Relaxed structures from a DFT study of SiH4 adsorbed on Ru(10-11)

They can include metastable forms and reference structures, such as a clean host or a free molecule. Learned potentials proposed many of the starting structures, and made any amorphous part.

A slab (H4Ru56Si), relaxed in rev-vdW-DF2 with the first 28 atoms held:
61
Lattice="9.7555 0 0 -4.8777 9.4871 0 0 0 22.5" pbc="T T F"
Ru 3.493 0 6
Ru 8.371 1.355 6
Ru 3.493 2.711 6
Ru -1.385 4.066 6
Ru 3.493 5.421 6
Ru -1.385 6.777 6
Ru 3.493 8.132 6
Ru 0.866 0 6.343
Ru 5.743 1.355 6.343
Ru 0.866 2.711 6.343
Ru 5.744 4.066 6.343
Ru 0.866 5.421 6.343
Ru 5.744 6.777 6.343
Ru 0.866 8.132 6.343
Ru 7.241 0 8.058
Ru 2.363 1.355 8.058
Ru 7.241 2.711 8.058
Ru 2.363 4.066 8.058
Ru -2.515 5.421 8.058
Ru 2.363 6.777 8.058
Ru -2.515 8.132 8.058
Ru 4.614 0 8.401
Ru -0.264 1.355 8.401
Ru 4.614 2.711 8.401
Ru -0.264 4.066 8.401
Ru 4.614 5.421 8.401
Ru -0.264 6.777 8.401
Ru 4.614 8.132 8.401
Ru 6.101 1.372 10.138
Ru 6.101 4.064 10.14
Ru 1.233 0.014 10.154
Ru 1.23 2.719 10.16
Ru 1.231 5.421 10.154
Ru 6.1 6.779 10.156
Ru 1.222 8.144 10.157
Ru 8.354 0.002 10.48
Ru 3.497 1.362 10.49
Ru 8.344 2.715 10.488
Ru 3.498 4.072 10.49
Ru -1.402 5.429 10.482
Ru 3.473 6.793 10.489
Ru -1.404 8.127 10.49
Ru 5.004 0.002 12.141
Ru 0.153 1.357 12.139
Ru 0.154 4.071 12.141
Ru 5.001 5.435 12.142
Ru 0.149 6.778 12.141
Ru 5.026 8.142 12.14
Ru 5.02 2.719 12.151
Ru 2.356 0.013 12.431
Ru 2.361 2.717 12.431
Ru 2.355 5.421 12.431
Ru -2.525 6.801 12.429
Ru 2.353 8.124 12.431
Ru 7.259 1.312 12.522
Ru 7.257 4.127 12.524
H 7.339 4.591 14.141
H 7.42 0.888 14.15
Si 7.43 2.725 14.481
H -1.059 2.742 15.28
H 6.313 2.719 15.477

A slab (H4Ru56Si), relaxed in rev-vdW-DF2 with the first 28 atoms held:
61
Lattice="9.7555 0 0 -4.8777 9.4871 0 0 0 22.5" pbc="T T F"
Ru 3.493 0 6
Ru 8.371 1.355 6
Ru 3.493 2.711 6
Ru -1.385 4.066 6
Ru 3.493 5.421 6
Ru -1.385 6.777 6
Ru 3.493 8.132 6
Ru 0.866 0 6.343
Ru 5.743 1.355 6.343
Ru 0.866 2.711 6.343
Ru 5.744 4.066 6.343
Ru 0.866 5.421 6.343
Ru 5.744 6.777 6.343
Ru 0.866 8.132 6.343
Ru 7.241 0 8.058
Ru 2.363 1.355 8.058
Ru 7.241 2.711 8.058
Ru 2.363 4.066 8.058
Ru -2.515 5.421 8.058
Ru 2.363 6.777 8.058
Ru -2.515 8.132 8.058
Ru 4.614 0 8.401
Ru -0.264 1.355 8.401
Ru 4.614 2.711 8.401
Ru -0.264 4.066 8.401
Ru 4.614 5.421 8.401
Ru -0.264 6.777 8.401
Ru 4.614 8.132 8.401
Ru 6.109 1.353 10.148
Ru 1.221 2.715 10.15
Ru 1.226 5.436 10.149
Ru 1.215 8.137 10.126
Ru 1.229 0.012 10.159
Ru 6.095 4.076 10.16
Ru 6.099 6.774 10.158
Ru 3.489 1.376 10.43
Ru 8.349 2.716 10.492
Ru 3.471 4.07 10.493
Ru -1.398 5.415 10.475
Ru 3.491 6.784 10.491
Ru -1.416 8.136 10.497
Ru 3.487 9.48 10.485
Ru 5.017 0.014 12.148
Ru 5.024 2.7 12.147
Ru 0.142 4.084 12.145
Ru 4.998 5.392 12.144
Ru 0.137 6.77 12.142
Ru 0.128 1.384 12.151
Ru 5.003 8.131 12.205
Ru 7.234 1.356 12.431
Ru 2.33 2.743 12.436
Ru 7.226 4.042 12.424
Ru 2.342 5.432 12.428
Ru 2.286 8.144 12.447
Ru 2.383 0.071 12.498
Ru -2.457 6.702 12.521
H 3.704 1.42 13.028
H 3.807 8.075 13.475
H -2.568 6.617 14.232
Si -3.426 8.17 14.152
H -3.744 8.185 15.612
